Relaxed structures: amorphous Zn46In26Ge16Ga12 oxide

A learned potential made each cell by melting and quenching, and DFT then relaxed it at 0 K.

A cell of the glass, with its volume free (Ga5Ge7In11O58Zn20), relaxed in r2SCAN+rVV10:
101
Lattice="10.7895 0 0 0 10.7895 0 0 0 10.7895" pbc="T T T"
O 1.949 6.976 0.047
Ge 2.532 2.349 0.371
O 3.756 9.92 0.367
In 5.8 9.632 0.704
O 9.813 6.195 0.818
Zn 0.286 10.523 0.835
O 7.246 2.946 0.948
O 2.422 4.072 0.929
In 8.259 1.037 0.964
O 4.051 1.769 1.062
In 9.298 8.124 1.157
O 1.501 1.249 1.339
Zn 3.007 8.04 1.261
O 4.85 4.705 1.508
Ga 2.975 0.119 1.819
Zn 5.545 2.836 1.824
O 9.372 10.104 1.845
In 8.993 4.116 1.869
O 1.688 9.454 1.921
Zn 0.581 6.181 2.05
In 6.149 6.299 2.024
O 4.901 8.027 1.997
O 6.764 0.022 2.154
Ge 3.417 4.756 2.522
O 9.22 2.064 2.678
O 2.433 6.213 2.692
O 7.743 7.677 2.696
O 10.744 4.514 2.871
O 7.57 5.112 3.056
O 10.569 7.6 3.164
O 3.844 10.704 3.369
In 8.03 9.613 3.526
O 2.835 3.48 3.6
Zn 5.584 0.601 3.679
Zn 1.188 8.884 3.675
O 5.68 2.549 3.766
Zn 4.535 8.882 3.84
O 4.568 5.612 3.918
Ga 8.165 6.516 4.211
Ge 9.651 1.736 4.339
In 0.968 3.927 4.499
O 6.201 9.66 4.612
O 2.867 8.387 4.668
O 9.159 0.126 4.811
Zn 2.786 6.501 4.807
O 0.515 1.957 4.921
Zn 3.926 2.699 4.999
Zn 10.644 7.024 5.135
O 6.617 6.731 5.34
O 8.623 8.421 5.254
O 8.706 2.817 5.38
Ge 5.286 5.641 5.539
O 9.263 5.752 5.482
In 6.715 2.542 5.635
O 0.453 8.821 5.626
O 1.269 5.595 5.684
O 5.07 1.202 5.79
Ga 9.761 9.765 6.24
O 5.449 4.052 6.268
O 4.007 6.37 6.458
In 6.903 8.647 6.473
Zn 2.179 8.897 6.475
O 2.662 0.014 6.592
O 2.837 3.038 6.62
Ge 4.385 10.763 6.783
O 4.924 9.122 6.961
In 1.386 1.604 7.134
Zn 8.703 6.062 7.315
Zn 8.919 2.834 7.404
O 10.744 0.091 7.522
Zn 0.783 4.987 7.496
O 7.285 1.587 7.557
O 10.768 3.071 7.633
O 8.515 9.624 7.68
Zn 4.09 3.785 7.927
O 7.164 7.133 8.018
O 8.059 4.405 8.075
O 10.418 6.573 8.242
Zn 3.983 7.047 8.258
O 2.477 8.388 8.326
O 4.614 0.473 8.501
Ge 6.129 1.359 8.898
Ga 9.668 10.336 8.984
O 3.906 5.294 9.106
O 5.516 2.979 9.214
Zn 0.856 7.786 9.304
Zn 3.657 9.584 9.291
O 1.068 4.645 9.385
O 1.959 2.059 9.538
Zn 0.02 2.729 9.657
Ge 6.713 7.398 9.675
O 5.079 8.061 9.661
In 7.246 4.052 9.915
Zn 10.128 5.488 9.868
O 6.772 0.423 10.219
O 9.771 0.961 10.222
O 10.5 9.113 10.189
Ga 2.508 5.316 10.264
O 9.387 3.777 10.554
O 6.817 5.956 10.706
O 7.524 8.569 10.729

A cell of the glass, with its volume free (Ga5Ge7In11O57Zn19), relaxed in r2SCAN+rVV10:
99
Lattice="10.6695 0 0 0 10.6695 0 0 0 10.6695" pbc="T T T"
O 0.953 6.184 0.113
O 5.728 8.123 0.124
O 8.984 5.753 0.232
O 0.555 8.861 0.171
In 2.401 7.742 0.43
Ge 2.423 1.807 0.685
O 8.566 8.559 0.704
Zn 10.149 2.371 0.828
Zn 7.672 4.505 1.044
O 3.966 1.117 1.087
O 2.547 3.536 1.072
In 5.025 6.35 1.108
O 6.433 0.036 1.194
O 9.184 0.715 1.178
O 1.017 1.262 1.532
O 6.577 2.876 1.45
In 10.081 7.087 1.459
Zn 0.112 10.204 1.586
O 2.802 9.119 2.012
O 9.177 3.537 2.142
O 3.143 6.336 2.098
In 4.664 9.95 2.061
Zn 7.729 1.369 2.329
Zn 7.573 9.021 2.296
O 6.43 5.423 2.462
O 5.792 8.077 2.73
O 0.066 8.639 2.884
Zn 5.781 3.523 3.123
In 2.518 4.62 3.146
O 10.651 5.849 3.2
O 8.317 7.28 3.187
Ge 10.108 4.198 3.455
Ge 6.679 6.782 3.623
O 7.988 10.365 3.582
O 0.948 3.381 3.732
In 2.102 8.602 3.878
O 4.603 0.106 4.013
O 4.313 4.184 4.022
O 7.017 2.223 4.118
Zn 9.812 10.315 4.271
Zn 9.841 7.382 4.401
O 9.744 1.653 4.511
Zn 6.456 0.225 4.662
O 1.167 10.41 4.688
O 8.977 4.191 4.99
O 3.67 7.79 5.038
Zn 0.902 1.901 5.208
Ge 8.372 2.458 5.205
Zn 4.331 5.809 5.235
O 6.181 6.4 5.207
Ga 3.827 0.9 5.497
O 2.368 5.22 5.451
O 0.818 7.59 5.47
O 2.642 2.23 5.821
O 8.681 6.995 5.947
O 6.296 9.572 6.072
Ga 4.596 8.832 6.207
O 9.496 9.77 6.201
O 5.199 1.885 6.299
Zn 0.926 9.459 6.343
Ge 1.344 6.178 6.475
Ga 8.9 5.345 6.595
O 3.399 10.189 6.698
O 8.062 1.956 6.858
In 7.93 8.614 6.924
O 0.199 2.006 7.153
In 3.782 3.324 7.176
Zn 9.583 0.648 7.345
O 4.699 5.22 7.286
O 10.643 5.3 7.259
Zn 6.193 1.386 7.826
O 2.093 6.913 7.851
O 4.899 7.948 7.887
O 7.973 4.67 8.002
O 1.21 9.484 8.171
Ga 3.79 6.487 8.279
O 2.239 4.011 8.497
Ga 1.012 2.66 8.615
Zn 6.098 4.615 8.624
Zn 2.871 10.493 8.639
Zn 8.624 2.962 8.708
O 9.587 7.559 8.766
O 5.111 2.957 8.902
O 7.129 8.915 8.86
O 5.187 0.117 9.056
O 9.581 10.415 9.062
Ge 10.581 8.967 9.194
Ge 5.202 9.022 9.345
Zn 10.353 5.619 9.351
O 7.455 1.615 9.454
O 2.122 1.443 9.604
O 10.287 3.289 9.738
O 3.46 9.095 9.885
In 7.668 7.18 10.037
O 3.674 6.197 10.091
Zn 2.311 4.791 10.303
O 6.401 5.482 10.334
In 7.987 10.43 10.37
In 5.595 1.802 10.6

A cell of the glass, with its volume free (Ga5Ge7In11O58Zn20), relaxed in r2SCAN+rVV10:
101
Lattice="10.7687 0 0 0 10.7687 0 0 0 10.7687" pbc="T T T"
In 9.294 7.099 0.047
O 3.163 8.01 0.149
Zn 6.743 4.837 0.163
Zn 3.564 10.049 0.331
Zn 6.686 9.814 0.444
O 2.648 5.006 0.474
In 5.345 2.199 0.637
O 5.473 6.411 0.568
O 8.612 1.887 0.785
O 10.727 5.777 0.864
Zn 1.661 6.885 0.963
Zn 1.823 3.123 1.101
O 0.509 8.708 1.196
O 3.496 2.262 1.558
O 5.883 3.98 1.575
Zn 9.372 9.55 1.644
Zn 6.608 7.533 1.859
O 5.471 9.089 1.893
O 8.541 7.6 2
In 4.286 5.195 2.101
O 2.938 10.167 2.178
O 7.76 10.4 2.305
Ge 8.09 1.412 2.362
Ge 10.33 5.007 2.381
O 8.567 4.811 2.501
O 6.258 1.567 2.624
O 0.565 3.592 2.564
Ga 1.195 9.74 2.592
O 2.865 6.705 2.688
Zn 3.81 8.387 2.751
O 10.503 10.762 2.873
Zn 3.104 1.217 3.072
O 5.957 6.281 3.189
O 0.076 6.136 3.637
Zn 9.565 7.562 3.609
In 5.958 10.281 3.619
Ge 7.403 5.476 3.698
O 4.038 4.025 3.805
O 8.673 1.963 3.885
O 1.519 8.757 4.141
O 1.742 1.568 4.432
In 5.583 2.657 4.372
O 4.779 8.706 4.444
O 4.484 0.853 4.536
Zn 10.353 1.162 4.485
Zn 1.048 3.409 4.45
In 1.85 6.728 4.63
O 6.979 4.139 4.717
O 8.258 6.562 4.783
O 9.638 8.728 5.093
O 7.159 9.825 5.362
Ga 3.63 4.662 5.49
O 1.797 4.807 5.519
Ga 0.511 9.248 5.639
O 3.792 6.494 5.685
O 10.396 2.934 5.758
Ga 8.035 8.11 5.915
Ge 4.85 7.866 5.969
In 8.47 3.595 6.07
In 2.98 1.269 6.15
O 6.982 1.909 6.233
O 9.542 0.372 6.263
O 4.369 3.204 6.258
Ge 7.797 0.359 6.406
O 6.4 7.359 6.6
O 1.251 7.765 6.633
O 1.462 10.467 6.618
O 9.781 4.992 7.227
O 4.16 8.936 7.184
Ga 0.327 3.607 7.534
O 7.103 4.346 7.55
O 1.591 2.185 7.55
O 8.775 7.771 7.643
Zn 0.073 0.86 7.672
O 4.307 1.082 7.828
In 10.757 6.646 7.828
Zn 2.34 9.113 7.78
In 5.482 2.925 7.993
Zn 7.459 6.229 7.969
O 7.329 10.523 8.01
O 1.386 4.932 8.54
In 5.29 10.191 8.495
O 9.786 2.637 8.607
Zn 8.808 9.445 8.798
O 3.989 6.079 8.928
Zn 8.293 3.683 9.096
Zn 2.505 1.556 9.23
O 10.288 10.628 9.24
O 3.738 3.263 9.337
O 2.508 10.224 9.417
Ge 2.87 4.781 9.479
O 0.151 7.651 9.582
O 5.715 8.449 9.565
O 6.525 3.022 9.808
O 8.076 5.663 9.846
Ge 4.545 7.283 10.115
Zn 0.806 9.456 10.118
Zn 10.094 1.573 10.353
O 5.261 0.239 10.557
O 1.177 1.923 10.587
O 8.381 9.068 10.648

A cell of the glass, with its volume free (Ga5Ge6In11O55Zn19), relaxed in r2SCAN+rVV10:
96
Lattice="10.5182 0 0 0 10.5182 0 0 0 10.5182" pbc="T T T"
Ga 4.288 8.639 0.141
O 1.618 2.496 0.174
Zn 6.247 0.781 0.347
O 6.348 2.672 0.445
O 9.786 9.788 0.929
O 0.875 7.097 1.009
O 3.431 4.617 1.066
In 6.787 5.991 1.233
Zn 1.258 9.241 1.24
O 9.313 1.884 1.3
O 5.311 7.525 1.336
O 8.383 4.662 1.422
Zn 9.227 7.949 1.384
Zn 4.845 3.311 1.483
O 3.125 8.808 1.632
O 0.743 4.465 1.829
O 7.116 10.263 1.767
O 3.769 1.669 1.858
Ge 8.758 0.34 1.953
In 1.875 2.552 2.267
In 3.874 6.204 2.302
Zn 9.563 3.69 2.543
O 7.747 7.347 2.498
O 5.621 4.825 2.579
Ge 0.677 6.183 2.589
O 1.36 0.419 2.667
O 10.308 7.769 3.125
In 6.187 8.692 3.051
In 3.343 10.335 3.103
O 2.178 6.318 3.514
O 9.041 0.035 3.662
O 8.43 2.643 3.746
Zn 6.813 3.769 3.726
O 10.165 5.292 3.936
O 5.192 10.247 3.894
O 2.449 3.473 4.037
O 4.505 7.321 3.978
In 0.374 9.652 4.245
In 8.73 6.814 4.353
O 5.436 2.609 4.502
O 2.311 9.148 4.64
O 7.331 5.278 4.908
Ge 9.066 1.612 5.042
O 7.048 8.109 4.978
Ge 3.893 3.257 5.073
Zn 1.18 4.684 5.069
Ga 2.837 7.451 5.097
Zn 5.807 0.829 5.314
O 0.193 1.011 5.289
In 5.602 6.381 5.436
O 9.703 8.417 5.624
O 4.06 4.823 5.802
O 7.828 0.542 5.897
O 3.337 1.889 6.029
O 1.612 6.382 6.137
Ga 8.066 9.203 6.061
O 9.025 2.831 6.394
Zn 1.358 1.686 6.633
Zn 7.706 4.346 6.567
O 4.064 7.647 6.582
O 1.192 3.632 6.78
Zn 0.013 7.151 6.901
O 5.463 0.256 7.126
O 9.097 5.782 7.319
O 6.024 6.137 7.42
Zn 2.391 5.031 7.511
O 2.385 0.113 7.564
Ga 3.999 1.176 7.635
O 6.621 3.199 7.658
O 7.805 8.693 7.776
Zn 10.163 4.147 7.918
In 8.027 1.665 7.963
Ge 4.492 6.99 8.162
O 9.957 0.582 8.309
O 0.458 8.38 8.423
Zn 6.138 9.676 8.542
In 7.618 6.71 8.595
O 3.833 5.445 8.728
Ge 1.893 9.382 8.691
Zn 5.24 3.979 8.752
O 3.944 2.432 8.944
O 0.951 5.211 9.023
Zn 9.109 9.453 9.138
O 3.099 8.136 9.175
O 9.146 3.093 9.299
O 5.587 7.899 9.264
O 7.518 0.277 9.444
Zn 0.21 6.79 9.731
O 6.795 5.136 9.832
O 8.898 7.512 10.039
In 10.492 1.457 10.075
O 4.696 10.371 10.135
O 1.653 10.352 10.152
Zn 3.274 1.289 10.421
Ga 7.846 3.643 10.491
Zn 1.896 4.479 10.485

A cell of the glass, with its volume free (Ga5Ge7In11O57Zn19), relaxed in r2SCAN+rVV10:
99
Lattice="10.6768 0 0 0 10.6768 0 0 0 10.6768" pbc="T T T"
Ga 0.351 2.12 0.047
O 7.902 8.917 0.306
O 2.356 9.334 0.296
O 6.329 2.495 0.846
O 9.624 3.15 0.761
O 9.782 6.361 1.053
O 4.646 7.733 1.102
Ga 3.047 0.954 1.376
Ga 4.848 3.666 1.419
O 8.216 0.555 1.534
O 1.223 1.461 1.512
O 3.185 4.691 1.525
Zn 7.54 6.087 1.86
O 1.805 7.057 2.043
Ge 6.709 1.293 2.057
Zn 5.881 8.79 2.146
Zn 8.711 9.289 2.058
Ge 0.3 6.195 2.317
O 4.009 2.265 2.43
Ge 9.678 3.505 2.507
O 0.56 4.408 2.548
O 5.68 5.066 2.499
O 5.609 10.665 2.526
In 3.876 6.398 2.686
O 7.536 7.86 2.748
Zn 1.658 8.848 2.717
O 2.695 10.473 2.83
O 8.451 4.654 2.97
O 10.372 9.576 3.063
Zn 2.464 3.781 3.184
In 0.822 0.819 3.529
O 9.788 2.099 3.532
O 6.81 2.301 3.488
Zn 4.238 0.695 3.835
O 4.988 7.904 3.801
O 10.365 6.64 3.892
O 2.079 2.294 4.305
In 6.565 4.347 4.274
O 2.867 5.471 4.407
Zn 6.863 8.007 4.624
O 1.926 8.434 4.677
Ga 9.685 9.353 4.833
In 8.186 1.616 4.88
O 7.958 10.111 4.862
Zn 3.851 8.744 5.03
Zn 9.177 5.457 5.071
O 7.263 6.173 5.192
In 1.252 6.602 5.385
O 8.157 3.697 5.523
O 0.223 10.638 5.529
O 3.542 10.654 5.556
O 5.007 3.923 5.724
O 9.315 7.941 5.949
O 6.137 1.361 6.003
In 2.666 1.83 6.174
O 0.026 5.216 6.298
Zn 3.698 5.318 6.269
Zn 1.794 9.554 6.347
O 3.711 7.404 6.581
O 6.257 8.565 6.745
O 8.634 1.39 6.9
Ge 5.514 2.713 6.928
O 0.926 2.453 6.996
Zn 7.376 6.541 7.04
In 7.153 10.455 7.061
O 0.914 7.88 7.201
Zn 8.341 3.284 7.395
In 10.467 0.842 7.578
O 4.045 2.118 7.715
Ga 0.709 4.176 7.713
O 2.558 4.734 7.688
Ge 4.953 7.802 7.749
Ge 9.823 8.112 7.698
O 9.027 9.716 7.986
O 5.737 6.263 8.095
O 1.698 10.582 8.07
O 6.537 3.416 8.183
O 8.788 6.753 8.307
O 9.74 3.492 8.601
Zn 1.355 6.996 8.899
O 6.713 0.604 8.965
Zn 2.817 1.197 9.046
O 4.591 8.905 9.071
Zn 6.125 4.979 9.487
O 0.73 5.261 9.458
O 10.525 8.195 9.486
O 1.761 2.722 9.747
O 3.074 6.77 9.699
O 10.299 0.657 9.816
Zn 5.526 1.902 9.795
Zn 0.929 9.762 9.788
In 2.761 4.609 9.923
In 8.296 0.02 10.083
In 9.463 4.853 10.117
O 4.711 3.891 10.188
Zn 8.708 7.446 10.223
O 3.985 0.889 10.506
Ge 3.638 8.26 10.452
O 7.566 5.637 10.591

A cell of the glass, with its volume free (Ga5Ge7In11O58Zn20), relaxed in r2SCAN+rVV10:
101
Lattice="10.7001 0 0 0 10.7001 0 0 0 10.7001" pbc="T T T"
O 7.682 7.97 0.019
Ga 1.219 0.409 0.11
O 10.168 10.582 0.317
O 3.329 6.649 0.477
O 5.284 1.69 0.701
Zn 7.559 6.049 0.667
In 9.655 8.567 0.665
O 4.934 9.659 0.741
Zn 9.039 1.457 0.884
Zn 2.208 8.074 1.016
O 3.906 3.75 1.086
O 1.065 4.33 1.192
O 9.37 5.981 1.308
O 2.174 1.422 1.377
O 7.596 10.559 1.372
Ge 10.005 4.326 1.552
Zn 4.449 5.659 1.647
In 6.561 8.68 1.819
Ga 2.329 3.224 1.899
In 3.789 0.179 2.015
O 6.164 6.637 2.048
O 0.569 8.079 2.075
O 9.712 2.585 2.341
Zn 5.633 2.981 2.253
O 7.422 3.938 2.577
O 8.633 8.391 2.563
O 2.793 9.173 2.675
O 10.681 10.566 2.988
O 4.831 4.619 3.299
O 10.018 4.793 3.427
In 9.901 6.936 3.394
Ge 1.177 9.286 3.443
In 8.598 10.343 3.376
O 4.561 1.469 3.471
O 7.584 1.479 3.645
Zn 0.402 1.588 3.643
O 1.877 2.895 3.704
Ge 8.493 3.02 3.786
O 6.454 9.507 3.831
In 6.71 5.588 3.85
Zn 6.008 0.595 4.473
Zn 0.85 4.414 4.572
O 1.964 10.628 4.65
O 2.34 5.598 4.722
O 0.48 8.179 4.661
O 9.765 2.241 4.937
Ga 4.049 5.061 4.918
O 8.23 6.777 4.877
In 3.2 1.865 5.08
O 7.641 3.99 5.134
Zn 7.364 8.532 5.316
O 5.408 6.158 5.522
O 8.858 9.942 5.459
O 3.129 8.2 5.818
O 4.392 3.459 5.886
Zn 1.693 6.785 6.094
O 10.61 4.756 6.247
Ge 2.587 9.804 6.152
Zn 8.553 1.009 6.254
O 6.575 1.215 6.277
O 3.92 0.276 6.392
Zn 6.281 3.127 6.391
In 8.69 5.403 6.463
O 1.936 2.498 6.701
Zn 0.012 2.88 6.703
Zn 10.256 9.222 6.702
O 6.301 8.712 6.909
In 4.611 7.368 7.125
O 0.279 7.455 7.157
O 1.275 10.186 7.245
Zn 5.635 10.579 7.313
Zn 3.212 3.856 7.512
O 3.101 5.858 7.583
O 9.311 2.067 7.706
O 7.339 4.219 7.733
Zn 2.099 1.096 8.084
O 8.703 6.554 8.298
O 9.043 9.531 8.276
O 3.74 8.781 8.48
O 4.985 3.585 8.725
O 5.821 6.574 8.714
Ge 10.431 6.81 8.683
In 7.385 8.328 8.692
Ge 6.169 4.888 8.934
Zn 9.566 0.514 8.997
O 0.532 5.274 9.018
Zn 8.34 3.171 9.177
O 5.939 10.186 9.219
O 3.67 0.948 9.318
O 0.704 1.468 9.391
O 2.571 3.586 9.446
In 2.49 5.742 9.593
Zn 0.642 3.414 9.804
Ge 4.083 9.889 9.759
O 7.946 1.445 9.944
O 0.301 7.771 10.014
Ga 4.117 2.657 10.168
O 6.896 4.528 10.459
Ga 6.545 0.521 10.686
O 9.593 3.471 10.671
O 2.461 9.756 10.685
